Relaxed structures: P63/mmc SrIn2P2(10-10) on R-3m RbYS2(10-14)

1 cell of SrIn2P2(10-10) on 2 of RbYS2(10-14), with [1-210] along [1-210]; the film is strained by +0.0% and −1.5% in the plane and +0.4% along its normal. The learned potential PET-MAD placed the film on the substrate, for up to three pairs of terminations. DFT then relaxed up to 6 Å on each side of the interface, with the rest of the substrate held and the rest of the film rigid, and the same atoms of each slab alone.

The interface (28 In, 28 P, 14 Rb, 28 S, 14 Sr and 14 Y atoms), relaxed in r2SCAN+rVV10:
126
Lattice="4.0475 0 0 0 17.8725 0 0 0 60.48" pbc="T T F"
S 2.026 0.532 7.222
Rb 0.006 6.787 7.181
S 2.026 9.468 7.222
Rb 0.006 15.723 7.181
S 2.025 4.167 7.646
S 2.025 13.103 7.646
Y 4.047 2.256 7.657
Y 4.047 11.192 7.657
S 0.001 2.355 10.296
S 0.001 11.291 10.296
Y 2.023 4.265 10.405
Rb 2.026 8.656 10.397
Y 2.023 13.201 10.405
Rb 2.026 17.593 10.397
S 0 6.103 10.618
S 0 15.039 10.618
S 2.024 4.202 13.186
S 2.024 13.138 13.186
Rb 0 1.603 13.41
Y 0 6.071 13.41
Rb 0 10.54 13.41
Y 0 15.008 13.41
S 2.024 7.941 13.633
S 2.024 16.877 13.633
S 0 6.035 16.174
S 0 14.971 16.174
Rb 2.024 3.437 16.397
Y 2.024 7.905 16.397
Rb 2.024 12.373 16.397
Y 2.024 16.841 16.397
S 0 0.838 16.621
S 0 9.774 16.621
S 2.024 7.868 19.161
S 2.024 16.805 19.161
Y 0 0.802 19.385
Rb 0 5.27 19.385
Y 0 9.738 19.385
Rb 0 14.206 19.385
S 2.024 2.671 19.609
S 2.024 11.607 19.609
S 0.004 0.765 22.174
S 0.006 9.706 22.177
Y 2.03 11.522 22.34
Rb 2.028 16.107 22.305
Y 2.028 2.615 22.404
Rb 2.029 7.128 22.412
S 0.005 4.512 22.533
S 0.007 13.428 22.53
S 2.036 11.599 25.139
S 2.031 2.696 25.15
Y 0.007 4.598 25.2
Y 0.013 13.485 25.156
S 2.039 15.317 25.35
S 2.032 6.331 25.574
Rb 0.011 0.161 25.716
Rb 0.01 8.941 25.698
In 2.06 14.807 27.94
In 2.059 12.003 27.967
P 0.036 10.669 28.694
P 0.038 16.073 28.765
Sr 2.06 8.662 30.024
Sr 2.065 0.139 30.099
P 0.042 1.909 31.142
P 0.036 6.938 31.142
In 0.035 11.951 31.147
In 0.042 14.771 31.16
In 2.067 3.037 32.306
In 2.06 5.814 32.307
P 2.058 10.831 32.291
P 2.067 15.873 32.323
Sr 0.034 8.806 33.54
Sr 0.044 0.033 33.554
P 2.068 1.888 34.737
P 2.057 6.947 34.744
In 2.05 11.982 34.72
In 2.075 14.726 34.721
In 0.042 3.046 35.936
In 0.035 5.79 35.941
P 0.027 10.825 35.919
P 0.05 15.883 35.918
Sr 2.054 8.887 37.117
Sr 2.071 17.821 37.112
P 0.045 1.888 38.307
P 0.033 6.947 38.314
In 0.027 11.982 38.29
In 0.051 14.726 38.291
In 2.066 3.046 39.506
In 2.059 5.79 39.511
P 2.051 10.825 39.489
P 2.074 15.883 39.489
Sr 0.03 8.887 40.687
Sr 0.047 17.821 40.682
P 2.068 1.888 41.877
P 2.057 6.947 41.884
In 2.05 11.982 41.86
In 2.075 14.726 41.861
In 0.042 3.046 43.077
In 0.035 5.79 43.081
P 0.027 10.825 43.059
P 0.05 15.883 43.059
Sr 2.054 8.887 44.257
Sr 2.071 17.821 44.253
P 0.045 1.888 45.447
In 0.027 11.982 45.43
In 0.051 14.726 45.431
P 0.033 6.947 45.455
In 2.066 3.046 46.647
P 2.051 10.825 46.629
P 2.074 15.883 46.629
In 2.059 5.79 46.652
Sr 0.03 8.952 47.834
Sr 0.044 17.754 47.833
P 2.065 1.9 49.036
P 2.057 6.944 49.042
In 2.055 11.979 49.078
In 2.068 14.74 49.081
In 0.04 3.027 50.195
In 0.035 5.827 50.208
P 0.033 10.83 50.211
P 0.044 15.882 50.214
Sr 2.057 9.098 51.362
Sr 2.066 17.614 51.358
P 0.041 1.719 52.615
P 0.037 7.135 52.635
In 2.065 3.046 53.282
In 2.061 5.806 53.303

The strained slab of P63/mmc SrIn2P2(10-10) alone (28 In, 28 P and 14 Sr atoms), relaxed in r2SCAN+rVV10:
70
Lattice="4.0475 0 0 0 17.8725 0 0 0 38.4" pbc="T T F"
In 2.068 11.995 6.724
In 2.075 14.716 6.722
P 0.044 10.612 7.207
P 0.051 16.098 7.208
Sr 2.075 0.196 8.516
Sr 2.069 8.643 8.518
P 0.052 1.907 9.667
P 0.045 6.932 9.671
In 0.044 11.945 9.662
In 0.053 14.767 9.661
In 2.075 3.029 10.823
In 2.069 5.809 10.826
P 2.067 10.828 10.815
P 2.078 15.882 10.814
Sr 0.054 0.03 12.048
Sr 0.043 8.806 12.052
In 2.06 11.982 13.236
In 2.085 14.726 13.237
P 2.078 1.889 13.253
P 2.067 6.947 13.26
P 0.037 10.825 14.435
P 0.06 15.883 14.434
In 0.052 3.046 14.452
In 0.045 5.79 14.457
Sr 2.064 8.887 15.633
Sr 2.081 17.821 15.628
P 0.055 1.889 16.823
P 0.043 6.947 16.83
In 0.036 11.982 16.806
In 0.061 14.726 16.807
In 2.076 3.046 18.022
In 2.069 5.79 18.027
P 2.061 10.825 18.005
P 2.084 15.883 18.004
Sr 0.04 8.887 19.203
Sr 0.057 17.821 19.198
P 2.078 1.889 20.393
P 2.067 6.947 20.4
In 2.06 11.982 20.376
In 2.085 14.726 20.377
In 0.052 3.046 21.592
In 0.045 5.79 21.597
P 0.037 10.825 21.575
P 0.06 15.883 21.575
Sr 2.064 8.887 22.773
Sr 2.081 17.821 22.768
In 0.036 11.982 23.946
In 0.061 14.726 23.947
P 0.055 1.889 23.963
P 0.043 6.947 23.97
P 2.061 10.825 25.145
P 2.084 15.883 25.145
In 2.076 3.046 25.163
In 2.069 5.79 25.167
Sr 0.04 8.952 26.35
Sr 0.054 17.754 26.349
P 2.075 1.9 27.551
P 2.067 6.944 27.558
In 2.065 11.979 27.594
In 2.078 14.74 27.597
In 0.05 3.027 28.711
In 0.045 5.827 28.724
P 0.043 10.83 28.727
P 0.054 15.882 28.73
Sr 2.067 9.098 29.877
Sr 2.076 17.614 29.874
P 0.051 1.72 31.131
P 0.047 7.135 31.151
In 2.075 3.047 31.797
In 2.071 5.806 31.819
